Relaxed structures from a DFT study of these cases:
- MoO2Cl2 adsorbed on a full inhibitor layer of isopropanol (bound by iPrOH + OH* → C3H7O* + H2O; 3.6 per nm²) on amorphous Al2O3 with 7.2 OH per nm²
- the reaction O-H* + MoO2Cl2 → O-MoO2Cl* + HCl at a full inhibitor layer of isopropanol (bound by iPrOH + OH* → C3H7O* + H2O; 3.6 per nm²) on amorphous Al2O3 with 7.2 OH per nm²
- the reaction [C3H7O]* + MoO2Cl2 → Cl* + [C3H7O]MoO2Cl at a full inhibitor layer of isopropanol (bound by iPrOH + OH* → C3H7O* + H2O; 3.6 per nm²) on amorphous Al2O3 with 7.2 OH per nm²
- MoO2Cl2 adsorbed on a full inhibitor layer of isopropanol (bound by iPrOH + OH* → C3H7O* + H2O; 3.6 per nm²), less one molecule per cell, on amorphous Al2O3 with 7.2 OH per nm²
- the reaction [C3H7O]* + MoO2Cl2 → Cl* + [C3H7O]MoO2Cl at a full inhibitor layer of isopropanol (bound by iPrOH + OH* → C3H7O* + H2O; 3.6 per nm²), less one molecule per cell, on amorphous Al2O3 with 7.2 OH per nm²
- the reaction O-H* + MoO2Cl2 → O-MoO2Cl* + HCl at a full inhibitor layer of isopropanol (bound by iPrOH + OH* → C3H7O* + H2O; 3.6 per nm²), less one molecule per cell, on amorphous Al2O3 with 7.2 OH per nm²

They can include metastable forms and reference structures, such as a clean host or a free molecule. Learned potentials proposed many of the starting structures, and made any amorphous part.

A slab (Al36C12Cl2H38MoO63), relaxed in r2SCAN+rVV10 with the first 52 atoms held:
152
Lattice="10.3634 0 0 -0.0736 10.699 0 0 0 30" pbc="T T F"
H 0.559 4.656 6
H 9.607 0.713 6.199
H 5.632 10.403 6.731
O 0.467 5.129 6.829
O 9.748 10.666 6.761
H 9.216 6.821 7.071
O 5.081 10.394 7.52
H 5.85 3.325 7.611
H 1.074 0.032 7.696
O 8.667 6.339 7.703
O 9.895 2.857 7.856
O 7.309 9.059 7.923
O 7.394 1.112 8.008
O 5.21 2.731 8.013
O 2.407 3.369 8.13
Al 9.449 4.684 8.081
Al 1.776 5.05 8.104
O 2.843 6.349 8.106
Al 8.641 10.293 8.097
O 1.708 0.529 8.281
Al 1.059 2.227 8.485
Al 5.694 1.061 8.626
O 7.882 4.029 8.639
O 9.609 8.793 8.656
Al 8.473 2.212 8.85
Al 5.698 9.097 8.78
Al 8.071 7.672 8.858
O 3.776 9.044 9.201
Al 3.864 3.176 9.336
O 0.419 4.942 9.326
O 9.387 0.712 9.424
Al 3.141 7.388 9.432
O 4.031 1.361 9.509
O 6.329 7.542 9.528
Al 2.936 10.63 9.5
O 5.972 10.427 9.972
Al 6.879 4.149 10.114
O 0.801 2.328 10.245
O 5.134 4.168 10.174
Al 10.305 8.272 10.16
O 1.593 7.613 10.329
O 9.011 7.104 10.36
O 7.605 2.534 10.503
O 2.728 4.054 10.619
Al 0.226 0.58 10.739
O 4.096 6.629 10.674
Al 0.954 4.024 10.781
O 1.936 10.629 10.955
O 7.274 5.504 11.122
Al 5.875 6.843 11.183
O 9.971 9.604 11.252
Al 4.009 4.947 11.604
Al 5.891 10.115 11.642
Al 8.889 5.932 11.703
O 10.063 4.55 11.964
Al 8.007 1.815 12.093
Al 1.979 7.259 12.071
O 9.735 1.316 12.232
O 6.383 8.45 12.21
O 2.462 5.636 12.544
O 4.386 10.513 12.501
O 6.89 0.545 12.568
O 5.24 5.963 12.605
O 0.273 7.43 12.675
Al 2.542 10.392 12.711
O 4.492 3.575 12.77
Al 10.081 9.127 12.892
O 2.722 8.522 13.043
O 7.61 3.12 13.178
O 2.288 1.414 13.346
O 8.624 5.935 13.511
O 0.85 10.218 13.572
Al 0.337 1.188 13.769
Al 3.47 2.586 13.825
Al 5.995 3.332 13.771
Al 9.688 4.38 13.827
Al 7.081 8.548 13.901
Al 5.317 0.226 14.044
O 8.833 8.61 13.98
Al 2.277 5.335 14.279
Al 5.146 6.157 14.297
O 0.29 2.914 14.364
O 5.042 1.898 14.467
Al 9.975 7.07 14.479
O 0.571 5.547 14.552
H 1.222 3.23 14.697
O 2.634 3.743 14.812
O 3.493 6.585 14.794
O 6.486 7.168 14.806
O 6.589 10.026 14.8
O 6.048 4.732 14.893
Al 2.849 8.311 14.9
O 3.731 9.968 14.882
O 9.304 0.943 15.003
Al 7.646 5.651 15.082
O 8.651 4.164 15.34
O 1.025 8.093 15.259
H 3.35 10.48 15.633
Al 7.98 0.049 15.833
Al 9.118 2.54 15.914
O 8.859 6.762 15.934
H 0.727 8.794 15.862
H 8.568 7.616 16.323
O 7.539 1.693 16.531
H 5.205 3.318 16.564
H 2.087 6.452 16.707
O 8.427 9.429 16.848
O 3.25 8.131 16.854
Cl 2.063 0.022 17.141
H 4.587 5.883 17.072
H 4.873 1.723 17.251
O 10.107 2.613 17.307
H 0.77 4.402 17.29
O 5.265 10.207 17.303
C 5.403 2.659 17.402
C 2.718 6.897 17.475
C 6.883 2.435 17.627
H 7.379 3.412 17.608
C 3.816 5.918 17.84
H 3.373 4.922 17.904
C 0.33 3.686 18.009
Mo 3.983 9.514 18.15
H 8.907 4.898 18.173
H 7.178 7.507 18.218
H 2.211 2.66 18.292
H 4.999 3.126 18.303
H 0.949 7.825 18.278
C 8.247 9.385 18.278
H 8.923 7.344 18.525
H 7.336 9.937 18.524
H 9.735 0.31 18.552
C 1.8 7.243 18.627
C 8.038 7.951 18.726
C 9.64 4.423 18.828
H 4.285 6.153 18.794
C 1.437 3.137 18.894
H -0.044 9.417 18.884
C 7.148 1.812 18.978
C 9.426 10.033 18.981
H 6.549 0.913 19.124
H 8.203 1.586 19.108
H 1.422 6.317 19.06
O 4.676 8.349 19.158
H 2.308 7.779 19.434
H 9.129 3.72 19.489
H 1.891 3.923 19.503
H 10.082 5.204 19.451
H 1.028 2.378 19.566
H 6.853 2.526 19.75
H 7.838 7.92 19.799
Cl 3.64 0.29 19.876
H 9.214 10.157 20.046

A slab (Al36C12Cl2H38MoO63), relaxed in r2SCAN+rVV10 with the first 52 atoms held:
152
Lattice="10.3634 0 0 -0.0736 10.699 0 0 0 30" pbc="T T F"
H 0.559 4.656 6
H 9.607 0.713 6.199
H 5.632 10.403 6.731
O 0.467 5.129 6.829
O 9.748 10.666 6.761
H 9.216 6.821 7.071
O 5.081 10.394 7.52
H 5.85 3.325 7.611
H 1.074 0.032 7.696
O 8.667 6.339 7.703
O 9.895 2.857 7.856
O 7.309 9.059 7.923
O 7.394 1.112 8.008
O 5.21 2.731 8.013
O 2.407 3.369 8.13
Al 9.449 4.684 8.081
Al 1.776 5.05 8.104
O 2.843 6.349 8.106
Al 8.641 10.293 8.097
O 1.708 0.529 8.281
Al 1.059 2.227 8.485
Al 5.694 1.061 8.626
O 7.882 4.029 8.639
O 9.609 8.793 8.656
Al 8.473 2.212 8.85
Al 5.698 9.097 8.78
Al 8.071 7.672 8.858
O 3.776 9.044 9.201
Al 3.864 3.176 9.336
O 0.419 4.942 9.326
O 9.387 0.712 9.424
Al 3.141 7.388 9.432
O 4.031 1.361 9.509
O 6.329 7.542 9.528
Al 2.936 10.63 9.5
O 5.972 10.427 9.972
Al 6.879 4.149 10.114
O 0.801 2.328 10.245
O 5.134 4.168 10.174
Al 10.305 8.272 10.16
O 1.593 7.613 10.329
O 9.011 7.104 10.36
O 7.605 2.534 10.503
O 2.728 4.054 10.619
Al 0.226 0.58 10.739
O 4.096 6.629 10.674
Al 0.954 4.024 10.781
O 1.936 10.629 10.955
O 7.274 5.504 11.122
Al 5.875 6.843 11.183
O 9.971 9.604 11.252
Al 4.009 4.947 11.604
Al 5.88 10.125 11.646
Al 8.891 5.929 11.698
O 10.056 4.544 11.951
Al 8.012 1.813 12.089
Al 1.993 7.274 12.087
O 9.742 1.324 12.215
O 6.373 8.454 12.196
O 4.384 10.533 12.519
O 6.889 0.549 12.575
O 2.475 5.652 12.562
O 5.237 5.965 12.611
O 0.275 7.43 12.672
Al 2.545 10.394 12.695
O 4.512 3.563 12.759
Al 10.091 9.127 12.898
O 2.732 8.537 13.078
O 7.626 3.119 13.174
O 2.306 1.419 13.331
O 8.619 5.927 13.502
O 0.869 10.225 13.546
Al 0.384 1.203 13.725
Al 3.494 2.583 13.822
Al 6.009 3.334 13.772
Al 9.679 4.358 13.808
Al 7.071 8.525 13.878
O 8.823 8.618 13.973
Al 5.343 0.23 14.063
O 0.308 2.913 14.342
Al 2.271 5.352 14.305
Al 5.134 6.145 14.31
O 5.07 1.914 14.496
O 0.552 5.511 14.528
Al 9.967 7.04 14.461
H 1.256 3.247 14.65
O 2.63 3.737 14.786
O 6.494 7.15 14.788
O 6.633 10.009 14.801
O 9.382 0.931 14.948
O 6.045 4.72 14.899
O 3.499 6.563 14.859
O 3.893 9.969 14.943
Al 2.859 8.321 14.955
Al 7.642 5.627 15.077
O 1.001 8.032 15.206
O 8.647 4.132 15.326
Al 8.047 10.652 15.718
Al 9.15 2.519 15.89
O 8.851 6.735 15.93
H 3.927 10.011 15.918
H 0.849 8.306 16.12
H 8.554 7.59 16.315
O 7.655 1.542 16.508
O 3.063 8.525 16.729
H 0.908 4.279 16.806
O 8.449 9.371 16.824
H 5.313 7.134 16.959
H 5.034 1.153 17.051
H 5.886 3.512 17.117
H 2.39 2.343 17.285
O 10.131 2.624 17.291
H 2.892 6.566 17.366
C 0.695 3.623 17.665
C 3.311 7.531 17.701
H 5.943 10.502 17.677
C 5.748 0.854 17.823
C 6.962 1.76 17.765
H 0.578 9.637 17.792
H 10.209 0.51 17.943
C 6.585 3.218 17.903
H 7.473 3.852 17.855
C 4.811 7.354 17.902
C 1.994 2.959 18.096
C 8.826 9.492 18.2
H 5.241 8.283 18.288
C 10.167 10.19 18.333
H 2.75 3.704 18.358
H 9.561 4.983 18.407
H 9.58 7.474 18.363
H 7.672 1.503 18.56
H 5.029 6.55 18.611
H 7.853 7.63 18.72
H 8.063 10.098 18.716
H 5.253 0.945 18.792
C 0.101 4.485 18.767
C 8.828 8.112 18.833
H 6.114 3.378 18.875
H 1.556 7.938 18.911
H 1.813 2.317 18.963
C 2.641 7.91 19.014
H 0.808 5.256 19.09
H 2.978 8.903 19.325
H 0.106 10.243 19.382
H 10.203 3.864 19.628
H 2.889 7.191 19.799
H 9.061 8.182 19.898
O 6.926 1.543 21.048
Cl 5.814 9.197 21.009
O 8.752 10.401 21.547
Mo 7.224 0.096 21.842
Cl 6.913 0.374 24.052

A slab (Al36C12H38O61), relaxed in r2SCAN+rVV10 with the first 52 atoms held:
147
Lattice="10.3634 0 0 -0.0736 10.699 0 0 0 27.5" pbc="T T F"
H 0.559 4.656 6
H 9.607 0.713 6.199
H 5.632 10.403 6.731
O 0.467 5.129 6.829
O 9.748 10.666 6.761
H 9.216 6.821 7.071
O 5.081 10.394 7.52
H 5.85 3.325 7.611
H 1.074 0.032 7.696
O 8.667 6.339 7.703
O 9.895 2.857 7.856
O 7.309 9.059 7.923
O 7.394 1.112 8.008
O 5.21 2.731 8.013
O 2.407 3.369 8.13
Al 9.449 4.684 8.081
Al 1.776 5.05 8.104
O 2.843 6.349 8.106
Al 8.641 10.293 8.097
O 1.708 0.529 8.281
Al 1.059 2.227 8.485
Al 5.694 1.061 8.626
O 7.882 4.029 8.639
O 9.609 8.793 8.656
Al 8.473 2.212 8.85
Al 5.698 9.097 8.78
Al 8.071 7.672 8.858
O 3.776 9.044 9.201
Al 3.864 3.176 9.336
O 0.419 4.942 9.326
O 9.387 0.712 9.424
Al 3.141 7.388 9.432
O 4.031 1.361 9.509
O 6.329 7.542 9.528
Al 2.936 10.63 9.5
O 5.972 10.427 9.972
Al 6.879 4.149 10.114
O 0.801 2.328 10.245
O 5.134 4.168 10.174
Al 10.305 8.272 10.16
O 1.593 7.613 10.329
O 9.011 7.104 10.36
O 7.605 2.534 10.503
O 2.728 4.054 10.619
Al 0.226 0.58 10.739
O 4.096 6.629 10.674
Al 0.954 4.024 10.781
O 1.936 10.629 10.955
O 7.274 5.504 11.122
Al 5.875 6.843 11.183
O 9.971 9.604 11.252
Al 4.009 4.947 11.604
Al 5.884 10.124 11.644
Al 8.891 5.932 11.699
O 10.051 4.543 11.948
Al 8.016 1.814 12.087
Al 1.989 7.27 12.084
O 9.742 1.321 12.219
O 6.37 8.452 12.198
O 4.385 10.53 12.51
O 6.89 0.552 12.575
O 2.474 5.65 12.56
O 5.238 5.963 12.615
O 0.27 7.425 12.667
Al 2.545 10.392 12.696
O 4.518 3.56 12.754
Al 10.088 9.124 12.897
O 2.732 8.533 13.07
O 7.639 3.127 13.176
O 2.304 1.419 13.33
O 8.61 5.923 13.507
O 0.869 10.221 13.545
Al 0.383 1.198 13.73
Al 3.494 2.583 13.816
Al 6.014 3.337 13.763
Al 9.662 4.352 13.803
Al 7.068 8.52 13.879
O 8.818 8.612 13.967
Al 5.335 0.227 14.055
O 0.3 2.913 14.335
Al 2.265 5.352 14.301
Al 5.131 6.138 14.316
O 5.076 1.912 14.486
O 0.544 5.505 14.522
Al 9.963 7.036 14.457
H 1.242 3.247 14.641
O 2.634 3.739 14.777
O 6.49 7.146 14.795
O 6.621 10.004 14.801
O 6.045 4.713 14.91
O 3.497 6.562 14.857
Al 2.855 8.318 14.945
O 3.865 9.988 14.921
O 9.389 0.928 14.964
Al 7.642 5.63 15.089
O 1 8.026 15.194
O 8.646 4.137 15.343
Al 8.029 10.67 15.719
Al 9.161 2.523 15.894
O 8.853 6.742 15.937
H 3.857 10.045 15.896
H 0.848 8.297 16.109
H 8.563 7.598 16.323
O 7.638 1.571 16.481
H 5.88 2.601 16.694
O 3.056 8.535 16.716
H 0.98 4.244 16.779
O 8.469 9.405 16.824
H 5.509 7.608 17.024
H 5.544 0.121 17.101
H 2.435 2.267 17.171
C 6.554 2.026 17.333
O 10.188 2.6 17.264
H 3.221 6.573 17.332
C 0.78 3.573 17.628
H 0.121 0.404 17.702
C 3.442 7.591 17.693
H 0.693 9.446 17.691
C 5.801 0.834 17.888
C 2.08 2.877 18.004
H 7.59 3.802 18.002
C 4.941 7.686 17.953
H 2.858 3.605 18.25
C 8.942 9.575 18.166
C -0.008 10.126 18.183
H 4.872 1.162 18.358
C 7.102 2.921 18.423
H 9.493 7.506 18.438
H 5.179 8.653 18.405
H 9.706 4.954 18.452
H 6.395 0.302 18.634
H 5.272 6.9 18.636
H 8.292 10.302 18.675
C 0.244 4.426 18.768
H 1.593 7.664 18.825
H 7.807 7.867 18.843
H 1.918 2.226 18.868
C 8.83 8.247 18.892
H 7.839 2.39 19.028
C 2.661 7.817 18.979
H 6.286 3.257 19.066
H 0.982 5.17 19.081
H 0.337 10.245 19.214
H 2.813 8.841 19.329
H -0.003 3.795 19.627
H 2.994 7.129 19.759
H 9.111 8.356 19.941

A slab (Al36C12Cl2H38MoO63), relaxed in r2SCAN+rVV10 with the first 52 atoms held:
152
Lattice="10.3634 0 0 -0.0736 10.699 0 0 0 30" pbc="T T F"
H 0.559 4.656 6
H 9.607 0.713 6.199
H 5.632 10.403 6.731
O 0.467 5.129 6.829
O 9.748 10.666 6.761
H 9.216 6.821 7.071
O 5.081 10.394 7.52
H 5.85 3.325 7.611
H 1.074 0.032 7.696
O 8.667 6.339 7.703
O 9.895 2.857 7.856
O 7.309 9.059 7.923
O 7.394 1.112 8.008
O 5.21 2.731 8.013
O 2.407 3.369 8.13
Al 9.449 4.684 8.081
Al 1.776 5.05 8.104
O 2.843 6.349 8.106
Al 8.641 10.293 8.097
O 1.708 0.529 8.281
Al 1.059 2.227 8.485
Al 5.694 1.061 8.626
O 7.882 4.029 8.639
O 9.609 8.793 8.656
Al 8.473 2.212 8.85
Al 5.698 9.097 8.78
Al 8.071 7.672 8.858
O 3.776 9.044 9.201
Al 3.864 3.176 9.336
O 0.419 4.942 9.326
O 9.387 0.712 9.424
Al 3.141 7.388 9.432
O 4.031 1.361 9.509
O 6.329 7.542 9.528
Al 2.936 10.63 9.5
O 5.972 10.427 9.972
Al 6.879 4.149 10.114
O 0.801 2.328 10.245
O 5.134 4.168 10.174
Al 10.305 8.272 10.16
O 1.593 7.613 10.329
O 9.011 7.104 10.36
O 7.605 2.534 10.503
O 2.728 4.054 10.619
Al 0.226 0.58 10.739
O 4.096 6.629 10.674
Al 0.954 4.024 10.781
O 1.936 10.629 10.955
O 7.274 5.504 11.122
Al 5.875 6.843 11.183
O 9.971 9.604 11.252
Al 4.009 4.947 11.604
Al 8.89 5.927 11.69
Al 5.911 10.15 11.696
O 10.057 4.539 11.957
Al 8.081 1.794 12.062
Al 1.973 7.255 12.068
O 9.825 1.356 12.232
O 6.341 8.422 12.188
O 7.185 0.393 12.427
O 2.457 5.635 12.544
O 5.223 5.948 12.6
O 0.264 7.418 12.659
Al 2.54 10.38 12.677
O 4.431 10.496 12.724
O 4.51 3.545 12.761
Al 10.064 9.123 12.889
O 2.707 8.516 13.075
O 7.631 3.071 13.183
O 2.314 1.375 13.345
O 8.606 5.91 13.494
O 0.857 10.193 13.575
Al 0.368 1.176 13.781
Al 3.49 2.558 13.809
Al 6.008 3.274 13.769
Al 9.661 4.347 13.806
Al 7.067 8.543 13.843
O 8.819 8.568 13.958
Al 2.246 5.299 14.265
Al 5.126 6.135 14.287
Al 5.14 0.099 14.433
O 0.287 2.903 14.387
Al 9.924 7.032 14.44
O 5.032 1.865 14.493
O 0.545 5.521 14.535
H 1.24 3.223 14.695
O 2.618 3.708 14.778
O 3.46 6.523 14.834
O 6.464 7.161 14.772
O 6.636 10.024 14.754
O 6.036 4.705 14.872
Al 2.766 8.204 14.913
O 9.325 0.94 14.997
Al 7.618 5.63 15.059
O 0.946 8.044 15.244
O 3.849 9.631 15.244
O 8.645 4.156 15.335
H 2.727 0.116 15.75
Al 7.99 0.073 15.81
Al 9.18 2.551 15.892
O 8.815 6.739 15.918
H 0.612 8.707 15.866
H 8.504 7.595 16.279
Cl 1.924 0.854 16.472
O 7.625 1.719 16.568
H 5.371 3.25 16.581
O 5.35 0.187 16.714
O 8.431 9.447 16.824
H 4.297 5.761 16.926
O 2.988 8.155 16.902
H 1.853 6.488 17.098
O 10.163 2.642 17.309
H 0.99 4.322 17.284
Mo 4.438 9.492 17.293
C 5.603 2.86 17.566
C 7.059 2.457 17.706
H 7.644 3.381 17.723
C 2.642 6.959 17.694
O 5.665 8.414 17.655
H 4.918 2.046 17.795
H 9.092 5.048 17.943
C 3.803 5.999 17.863
C 0.42 3.701 17.999
H 0.4 9.703 18.139
H 9.951 0.517 18.24
C 8.635 9.426 18.241
H 5.427 3.658 18.292
H 3.403 5.065 18.263
H 9.548 7.47 18.273
H 2.199 2.576 18.549
H 7.793 7.447 18.488
H 4.541 6.384 18.567
C 9.898 10.186 18.6
C 9.746 4.583 18.681
C 8.707 7.992 18.731
H 7.775 9.899 18.725
C 7.291 1.74 19.016
C 1.389 3.128 19.026
C 2.083 7.338 19.048
H 1.286 8.074 18.978
H 6.69 0.831 19.068
H 8.343 1.503 19.161
H 10.219 5.383 19.253
Cl 3.689 10.27 19.291
H 9.15 3.983 19.373
H 1.678 6.436 19.51
H 1.826 3.921 19.638
H 0.853 2.445 19.691
H 2.863 7.724 19.703
H 10.055 10.198 19.682
H 6.969 2.39 19.833
H 8.841 7.972 19.815

A slab (Al36C12ClH37MoO63), relaxed in r2SCAN+rVV10 with the first 52 atoms held:
150
Lattice="10.3634 0 0 -0.0736 10.699 0 0 0 30" pbc="T T F"
H 0.559 4.656 6
H 9.607 0.713 6.199
H 5.632 10.403 6.731
O 0.467 5.129 6.829
O 9.748 10.666 6.761
H 9.216 6.821 7.071
O 5.081 10.394 7.52
H 5.85 3.325 7.611
H 1.074 0.032 7.696
O 8.667 6.339 7.703
O 9.895 2.857 7.856
O 7.309 9.059 7.923
O 7.394 1.112 8.008
O 5.21 2.731 8.013
O 2.407 3.369 8.13
Al 9.449 4.684 8.081
Al 1.776 5.05 8.104
O 2.843 6.349 8.106
Al 8.641 10.293 8.097
O 1.708 0.529 8.281
Al 1.059 2.227 8.485
Al 5.694 1.061 8.626
O 7.882 4.029 8.639
O 9.609 8.793 8.656
Al 8.473 2.212 8.85
Al 5.698 9.097 8.78
Al 8.071 7.672 8.858
O 3.776 9.044 9.201
Al 3.864 3.176 9.336
O 0.419 4.942 9.326
O 9.387 0.712 9.424
Al 3.141 7.388 9.432
O 4.031 1.361 9.509
O 6.329 7.542 9.528
Al 2.936 10.63 9.5
O 5.972 10.427 9.972
Al 6.879 4.149 10.114
O 0.801 2.328 10.245
O 5.134 4.168 10.174
Al 10.305 8.272 10.16
O 1.593 7.613 10.329
O 9.011 7.104 10.36
O 7.605 2.534 10.503
O 2.728 4.054 10.619
Al 0.226 0.58 10.739
O 4.096 6.629 10.674
Al 0.954 4.024 10.781
O 1.936 10.629 10.955
O 7.274 5.504 11.122
Al 5.875 6.843 11.183
O 9.971 9.604 11.252
Al 4.009 4.947 11.604
Al 8.891 5.929 11.688
Al 5.904 10.156 11.709
O 10.049 4.535 11.949
Al 8.084 1.788 12.053
Al 1.969 7.247 12.066
O 9.829 1.358 12.22
O 6.329 8.42 12.191
O 7.209 0.377 12.419
O 2.451 5.626 12.541
O 5.222 5.947 12.601
O 0.255 7.405 12.652
Al 2.551 10.366 12.695
O 4.503 3.546 12.752
O 4.436 10.504 12.756
Al 10.056 9.112 12.886
O 2.707 8.502 13.073
O 7.643 3.068 13.178
O 2.31 1.358 13.394
O 8.596 5.898 13.493
O 0.856 10.177 13.57
Al 0.379 1.164 13.749
Al 3.497 2.554 13.807
Al 6.011 3.276 13.753
Al 9.642 4.331 13.789
Al 7.055 8.541 13.844
O 8.811 8.554 13.955
Al 2.238 5.285 14.262
Al 5.123 6.134 14.288
O 0.282 2.892 14.357
Al 9.917 7.013 14.434
Al 5.122 0.11 14.511
O 5.044 1.887 14.481
O 0.534 5.5 14.52
H 1.231 3.215 14.674
O 2.609 3.692 14.781
O 3.452 6.506 14.83
O 6.458 7.159 14.783
O 6.643 10.023 14.763
O 6.035 4.701 14.863
Al 2.762 8.19 14.913
O 9.371 0.905 14.983
Al 7.616 5.615 15.061
O 0.945 8.013 15.244
O 3.831 9.602 15.243
O 8.643 4.134 15.335
Al 8.036 0.035 15.787
Al 9.216 2.527 15.857
O 8.813 6.719 15.916
H 0.601 8.654 15.881
H 8.502 7.581 16.268
O 5.264 0.278 16.595
O 7.696 1.673 16.575
H 5.583 3.349 16.642
O 8.459 9.394 16.793
H 4.146 5.573 16.86
O 3.012 8.14 16.9
H 0.994 4.344 17.069
O 10.271 2.6 17.216
H 1.888 6.493 17.274
Mo 4.322 9.621 17.253
C 5.762 2.894 17.611
C 7.184 2.387 17.749
H 0.614 9.606 17.743
H 5.022 2.114 17.778
H 7.833 3.264 17.822
C 0.585 3.664 17.836
C 3.919 6.022 17.823
C 2.743 6.977 17.761
H 10.223 0.459 17.941
O 5.545 8.679 17.91
H 2.474 2.63 17.977
H 9.216 4.926 18.118
H 4.808 6.517 18.215
H 9.737 7.407 18.161
C 8.874 9.397 18.16
C 10.195 10.129 18.306
H 5.618 3.662 18.376
H 3.659 5.21 18.503
C 1.738 3.086 18.64
H 8.013 7.456 18.557
C 10.002 4.466 18.719
C 8.965 7.975 18.683
H 8.112 9.909 18.754
H 6.751 0.679 18.985
C 7.366 1.581 19.012
Cl 3.242 10.64 18.96
H 1.543 8.151 19.142
H 8.411 1.315 19.161
H 2.234 3.85 19.244
H 0.166 5.269 19.24
C 2.343 7.416 19.156
H 1.356 2.315 19.314
H 0.152 10.156 19.351
H 9.548 3.812 19.469
H 1.997 6.539 19.706
H 3.197 7.83 19.696
H 9.209 7.987 19.748
H 7.039 2.179 19.866

A slab (Al36C12H38O61), relaxed in r2SCAN+rVV10 with the first 52 atoms held:
147
Lattice="10.3634 0 0 -0.0736 10.699 0 0 0 27.5" pbc="T T F"
H 0.559 4.656 6
H 9.607 0.713 6.199
H 5.632 10.403 6.731
O 0.467 5.129 6.829
O 9.748 10.666 6.761
H 9.216 6.821 7.071
O 5.081 10.394 7.52
H 5.85 3.325 7.611
H 1.074 0.032 7.696
O 8.667 6.339 7.703
O 9.895 2.857 7.856
O 7.309 9.059 7.923
O 7.394 1.112 8.008
O 5.21 2.731 8.013
O 2.407 3.369 8.13
Al 9.449 4.684 8.081
Al 1.776 5.05 8.104
O 2.843 6.349 8.106
Al 8.641 10.293 8.097
O 1.708 0.529 8.281
Al 1.059 2.227 8.485
Al 5.694 1.061 8.626
O 7.882 4.029 8.639
O 9.609 8.793 8.656
Al 8.473 2.212 8.85
Al 5.698 9.097 8.78
Al 8.071 7.672 8.858
O 3.776 9.044 9.201
Al 3.864 3.176 9.336
O 0.419 4.942 9.326
O 9.387 0.712 9.424
Al 3.141 7.388 9.432
O 4.031 1.361 9.509
O 6.329 7.542 9.528
Al 2.936 10.63 9.5
O 5.972 10.427 9.972
Al 6.879 4.149 10.114
O 0.801 2.328 10.245
O 5.134 4.168 10.174
Al 10.305 8.272 10.16
O 1.593 7.613 10.329
O 9.011 7.104 10.36
O 7.605 2.534 10.503
O 2.728 4.054 10.619
Al 0.226 0.58 10.739
O 4.096 6.629 10.674
Al 0.954 4.024 10.781
O 1.936 10.629 10.955
O 7.274 5.504 11.122
Al 5.875 6.843 11.183
O 9.971 9.604 11.252
Al 4.009 4.947 11.604
Al 5.871 10.119 11.641
Al 8.894 5.924 11.707
O 10.069 4.546 11.962
Al 8.001 1.813 12.092
Al 1.989 7.281 12.081
O 9.724 1.317 12.201
O 6.363 8.454 12.201
O 4.375 10.539 12.507
O 6.86 0.555 12.583
O 2.473 5.653 12.558
O 5.24 5.967 12.61
O 0.28 7.435 12.674
Al 2.537 10.396 12.694
O 4.494 3.593 12.793
Al 10.089 9.137 12.903
O 2.738 8.535 13.074
O 7.602 3.114 13.177
O 2.293 1.435 13.305
O 8.627 5.922 13.514
O 0.873 10.24 13.537
Al 0.349 1.221 13.725
Al 3.502 2.548 13.78
Al 6.008 3.344 13.798
Al 9.704 4.336 13.841
Al 7.07 8.525 13.882
Al 5.359 0.239 14.037
O 8.817 8.606 13.959
Al 2.259 5.402 14.291
Al 5.149 6.159 14.307
O 0.228 2.878 14.397
O 5.051 1.915 14.497
Al 9.959 7.046 14.459
O 0.558 5.516 14.552
H 1.612 3.338 14.802
O 2.58 3.718 14.773
O 3.508 6.556 14.849
O 6.496 7.158 14.808
O 6.609 10.002 14.8
O 9.354 0.85 14.92
O 6.036 4.731 14.913
Al 2.84 8.33 14.948
O 3.863 9.997 14.917
Al 7.655 5.628 15.098
O 0.997 8.04 15.189
O 8.644 4.145 15.354
Al 8.008 10.663 15.734
Al 9.218 2.497 15.806
O 8.857 6.756 15.945
H 3.783 10.194 15.862
H 0.913 8.171 16.146
H 8.548 7.616 16.311
O 7.648 1.581 16.466
O 2.919 8.461 16.721
O 8.364 9.367 16.834
H 2.294 1.958 16.933
H 0.965 4.083 16.903
H 5.909 3.578 17.102
H 5.069 1.198 17.196
H 4.494 6.249 17.161
H 4.913 8.688 17.227
O 10.101 2.466 17.29
H 0.508 9.79 17.634
C 7.037 1.855 17.75
C 0.788 3.317 17.677
H 7.529 3.956 17.735
C 3.963 8.307 17.651
H 6.04 10.594 17.816
C 5.839 0.947 17.93
C 2.066 2.504 17.853
C 6.653 3.316 17.857
C 4.18 6.841 18.02
H 0.107 8.085 17.992
H 2.92 3.142 18.097
C 8.807 9.447 18.188
C 10.288 9.128 18.277
H 3.244 6.417 18.397
H 7.795 1.64 18.511
H 3.404 10.153 18.631
H 8.659 10.471 18.557
H 1.93 1.771 18.654
H 8.125 7.464 18.682
H 6.229 3.506 18.846
H 9.873 4.649 18.786
H 4.942 6.747 18.798
H 5.41 1.074 18.925
H 6.913 8.729 18.949
C 3.622 9.117 18.895
C 0.404 4.046 18.957
C 7.975 8.491 19.028
H 1.205 4.707 19.299
H 0.288 9.252 19.299
H 2.731 8.695 19.366
H 4.439 9.104 19.621
H 0.188 3.321 19.746
H 8.267 8.541 20.08
